Relaxed surfaces of HgAsP (Pna21)

Miller indices refer to the conventional cell with roughly a = 10.0 Å, b = 5.7 Å, c = 5.3 Å. A slab's termination, or an adsorbate's site, needn't be the most stable one. Unless it was free, the lattice is the bulk crystal's, which may come from another functional.

A (110) slab (12 As, 12 Hg and 12 P atoms), relaxed in r2SCAN:
36
Lattice="5.311 0 0 0 11.5196 0 0 0 28.6409" pbc="T T F"
As 4.571 9.557 8.034
As 1.576 3.984 8.079
Hg 2.684 1.718 8.202
P 3.524 5.289 8.328
Hg 2.72 7.602 8.686
P 3.611 11.244 9.221
P 0.8 8.899 9.69
P 0.729 3.544 10.225
Hg 0.112 1.106 10.454
As 4.373 5.163 10.476
As 1.885 10.655 10.704
Hg 5.265 7.641 11.689
Hg 2.564 3.864 11.944
As 4.454 0.745 13.101
As 1.815 6.391 13.164
P 3.447 8.046 13.425
Hg 2.554 10.368 13.513
P 3.417 2.617 13.949
P 0.762 0.166 14.692
Hg 5.209 3.934 15.128
P 0.791 6.256 15.216
As 1.799 2.037 15.54
As 4.47 7.911 15.477
Hg 5.22 10.438 16.697
Hg 2.61 6.66 16.952
As 4.54 3.647 17.937
Hg 2.767 1.676 18.187
As 1.717 9.139 18.165
P 3.385 10.758 18.416
P 3.456 5.403 18.951
P 0.956 3.057 19.42
Hg 0.064 6.7 19.954
P 0.868 9.012 20.313
Hg 0.028 1.064 20.439
As 1.916 4.745 20.607
As 4.232 10.318 20.562

A (111) slab (12 As, 12 Hg and 12 P atoms), relaxed in r2SCAN with the first 12 atoms held:
36
Lattice="7.7625 0 0 3.6337 10.7543 0 0 0 23.4431" pbc="T T F"
Hg 6.946 7.901 10.683
As 5.205 5.865 10.886
As 9.137 6.021 10.997
Hg 10.828 9.346 11.241
P 4.907 1.713 11.374
Hg 2.432 2.124 11.719
P 3.329 6.926 11.799
Hg 6.313 3.569 12.277
P 8.788 4.105 12.297
P 7.21 9.318 12.723
As 5.256 10.528 12.737
As 9.087 10.717 12.76
As 8.753 7.153 6.997
As 5.177 7.171 7.179
P 8.684 2.997 7.484
Hg 3.004 8.598 7.772
Hg 6.519 3.869 8.216
P 7.058 8.08 8.173
Hg 6.807 10.535 8.439
Hg 2.033 4.999 8.573
P 4.661 5.436 8.663
As 5.331 1.306 9.093
As 1.284 1.445 9.138
P 10.835 10.742 9.114
Hg 3.413 6.185 14.338
As 1.516 4.369 14.55
As 5.678 4.641 14.651
Hg 7.318 7.857 14.789
P 1.562 0.35 15.004
Hg 7.145 1.433 15.542
Hg 3.503 1.767 15.48
P 7.574 5.542 15.618
As 9.531 9.561 15.652
P 3.45 8.254 15.832
P 5.423 3.009 16.279
As 5.47 9.255 16.329

A (100) slab (8 As, 8 Hg and 8 P atoms), relaxed in r2SCAN:
24
Lattice="5.311 0 0 0 5.6612 0 0 0 32.6562" pbc="T T F"
P 3.34 5.424 7.339
Hg 5.061 3.63 7.683
As 4.42 1.271 8.697
As 1.97 4.322 8.913
P 0.83 0.323 10.012
Hg 2.629 2.003 10.572
Hg 0.014 4.835 12.066
P 3.493 3.164 12.599
As 4.52 1.446 13.728
As 1.862 4.217 13.913
P 0.831 2.503 15.045
Hg 2.657 0.824 15.557
Hg 0.001 3.655 17.099
P 3.486 5.333 17.611
As 4.518 1.387 18.744
As 1.865 4.276 18.929
P 0.838 0.333 20.058
Hg 2.67 2.004 20.59
Hg 5.284 4.834 22.084
P 3.485 3.154 22.645
As 4.626 1.491 23.743
As 1.764 4.102 23.959
Hg 2.405 0.8 24.973
P 0.684 2.594 25.317

A (011) slab (12 As, 12 Hg and 12 P atoms), relaxed in r2SCAN with the first 12 atoms held:
36
Lattice="7.7625 0 0 0 10.0325 0 0 0 24.9339" pbc="T T F"
Hg 3.313 6.75 10.943
Hg 7.194 8.299 10.943
As 5.453 0.093 11.866
As 1.572 4.924 11.866
As 5.504 5.109 11.913
As 1.622 9.94 11.913
P 7.458 6.243 12.336
P 3.576 8.806 12.336
P 1.273 1.226 13.816
P 5.155 3.79 13.816
Hg 6.561 1.734 13.991
Hg 2.679 3.283 13.991
As 1.281 0.206 7.738
As 5.162 4.81 7.738
As 5.49 0.123 7.923
As 1.609 4.893 7.923
Hg 7.133 6.476 7.988
Hg 3.252 8.573 7.988
P 3.479 6.107 8.533
P 7.361 8.942 8.533
P 4.93 1.228 9.9
Hg 2.375 1.612 9.924
Hg 6.257 3.405 9.924
P 1.049 3.788 9.9
Hg 7.523 6.886 14.795
Hg 3.642 8.162 14.795
As 1.771 0.004 15.73
As 5.652 5.013 15.73
As 1.899 5.13 15.732
As 5.781 9.919 15.732
P 3.822 6.248 16.394
P 7.704 8.801 16.394
Hg 3.557 2.42 17.449
Hg 7.438 2.597 17.449
P 5.558 1.05 17.711
P 1.677 3.967 17.711
